Relaxed surfaces of MnTaW6Se16 (Amm2)

Miller indices refer to the conventional cell with roughly a = 13.1 Å, b = 6.7 Å, c = 11.5 Å. A slab's termination, or an adsorbate's site, needn't be the most stable one. Unless it was free, the lattice is the bulk crystal's, which may come from another functional.

A (100) slab (2 Mn, 32 Se, 2 Ta and 12 W atoms), relaxed in r2SCAN+rVV10 with the first 16 atoms held:
48
Lattice="6.6352 0 0 -0.0228 11.4719 0 0 0 24.7744" pbc="T T F"
Se 5.03 0.922 10.728
Se 1.701 6.658 10.728
Se 1.62 0.912 10.769
Se 6.603 3.837 10.791
Se 3.329 3.876 10.762
Se 4.926 6.648 10.769
Se 0 9.612 10.762
Se 3.274 9.573 10.791
Se 3.315 0.004 14.003
Se 6.632 0.003 14.005
Se 1.651 2.87 14.003
Se 4.967 2.87 14.003
Se 3.303 5.739 14.005
Se 6.622 5.74 14.003
Se 1.638 8.606 14.003
Se 4.957 8.606 14.003
Se 6.602 3.837 7.448
Se 3.273 9.573 7.448
Se 1.619 0.912 7.473
Se 5.03 0.922 7.515
Se 3.329 3.877 7.481
Se 4.925 6.648 7.473
Se 1.701 6.658 7.515
Se 0 9.613 7.481
Mn 0.016 0.003 9.118
W 3.31 0.003 9.121
Ta 1.663 2.855 9.12
W 4.968 2.866 9.121
Mn 3.322 5.739 9.118
W 6.616 5.739 9.121
W 1.639 8.602 9.121
Ta 4.969 8.591 9.12
W 1.655 0.958 15.664
W 4.973 0.958 15.665
W 3.308 3.826 15.664
W 6.625 3.826 15.662
W 1.644 6.694 15.665
W 4.961 6.694 15.664
W 3.296 9.562 15.662
W 6.614 9.562 15.664
Se 3.315 0.002 17.323
Se 6.633 0.002 17.324
Se 1.65 2.871 17.322
Se 4.969 2.871 17.323
Se 3.304 5.738 17.324
Se 6.621 5.738 17.323
Se 1.64 8.607 17.323
Se 4.956 8.607 17.322
